Relaxed crystal structures

Bi4GeTe6S (P-3m1), relaxed in HSE06+D3:
{"group": "P-3m1", "cell": {"a": 4.234, "c": 23.135}, "sites": [["Bi", "2d", "1/3", "2/3", 0.1599], ["Bi", "2d", "1/3", "2/3", 0.4278], ["Ge", "1a", 0, 0, 0], ["Te", "2c", 0, 0, 0.2353], ["Te", "2d", "1/3", "2/3", 0.6477], ["Te", "2d", "1/3", "2/3", 0.9298], ["S", "1b", 0, 0, 0.5]]}

Bi2TeS2 (R3m), relaxed in HSE06+D3:
{"group": "R3m", "cell": {"a": 4.078, "c": 28.565}, "sites": [["S", "3a", 0, 0, 0], ["Bi", "3a", 0, 0, 0.3972], ["Te", "3a", 0, 0, 0.7937], ["Bi", "3a", 0, 0, 0.6057], ["S", "3a", 0, 0, 0.2245]]}

Bi2Te3 (R3m), relaxed in HSE06+D3:
{"group": "R3m", "cell": {"a": 4.284, "c": 30.936}, "sites": [["Te", "3a", 0, 0, 0], ["Bi", "3a", 0, 0, 0.7336], ["Bi", "3a", 0, 0, 0.6008], ["Te", "3a", 0, 0, 0.4557], ["Te", "3a", 0, 0, 0.2116]]}

Bi2Te2S (R3m), relaxed in HSE06+D3:
{"group": "R3m", "cell": {"a": 4.15, "c": 30.057}, "sites": [["S", "3a", 0, 0, 0], ["Bi", "3a", 0, 0, 0.7265], ["Bi", "3a", 0, 0, 0.6077], ["Te", "3a", 0, 0, 0.4522], ["Te", "3a", 0, 0, 0.2149]]}

Bi2Te3 (R3m), relaxed in rev-vdW-DF2:
{"group": "R3m", "cell": {"a": 4.408, "c": 62.531}, "sites": [["Te", "3a", 0, 0, 0], ["Bi", "3a", 0, 0, 0.7], ["Bi", "3a", 0, 0, 0.6331], ["Te", "3a", 0, 0, 0.3945], ["Te", "3a", 0, 0, 0.2721], ["Te", "3a", 0, 0, 0.1046], ["Bi", "3a", 0, 0, 0.7991], ["Te", "3a", 0, 0, 0.4986], ["Bi", "3a", 0, 0, 0.198], ["Te", "3a", 0, 0, 0.8925]]}

Bi2GeTe4 (R3m), relaxed in rev-vdW-DF2:
{"group": "R3m", "cell": {"a": 4.355, "c": 41.736}, "sites": [["Te", "3a", 0, 0, 0], ["Ge", "3a", 0, 0, 0.7], ["Te", "3a", 0, 0, 0.4172], ["Bi", "3a", 0, 0, 0.127], ["Te", "3a", 0, 0, 0.8422], ["Bi", "3a", 0, 0, 0.56], ["Te", "3a", 0, 0, 0.2686]]}

Bi4Te5S (P-6m2), relaxed in HSE06+D3:
{"group": "P-6m2", "cell": {"a": 4.228, "c": 20.182}, "sites": [["Te", "1a", 0, 0, 0], ["Bi", "2h", "1/3", "2/3", 0.1033], ["Te", "2i", "2/3", "1/3", 0.1898], ["Te", "2g", 0, 0, 0.3266], ["Bi", "2h", "1/3", "2/3", 0.4129], ["S", "1f", "2/3", "1/3", 0.5]]}

Bi2GeTe4 (R3m), relaxed in rev-vdW-DF2:
{"group": "R3m", "cell": {"a": 4.337, "c": 42.387}, "sites": [["Te", "3a", 0, 0, 0], ["Bi", "3a", 0, 0, 0.7086], ["Te", "3a", 0, 0, 0.4249], ["Ge", "3a", 0, 0, 0.1309], ["Te", "3a", 0, 0, 0.8379], ["Bi", "3a", 0, 0, 0.2224], ["Te", "3a", 0, 0, 0.5974]]}
